Relaxed crystal structures

TbPdAl (P-62m), relaxed in r2SCAN:
{"group": "P-62m", "cell": {"a": 7.062, "c": 4.131}, "sites": [["Tb", "3f", 0.4172, 0, 0], ["Pd", "1a", 0, 0, 0], ["Pd", "2d", "1/3", "2/3", 0.5], ["Al", "3g", 0.7671, 0, 0.5]]}

SmPdIn (P-62m), relaxed in r2SCAN:
{"group": "P-62m", "cell": {"a": 7.754, "c": 3.891}, "sites": [["Sm", "3f", 0.4101, 0, 0], ["Pd", "1a", 0, 0, 0], ["Pd", "2d", "1/3", "2/3", 0.5], ["In", "3g", 0.7442, 0, 0.5]]}

ErPdIn (P-62m), relaxed in r2SCAN:
{"group": "P-62m", "cell": {"a": 7.653, "c": 3.757}, "sites": [["Er", "3f", 0.4069, 0, 0], ["Pd", "1a", 0, 0, 0], ["Pd", "2d", "1/3", "2/3", 0.5], ["In", "3g", 0.7387, 0, 0.5]]}
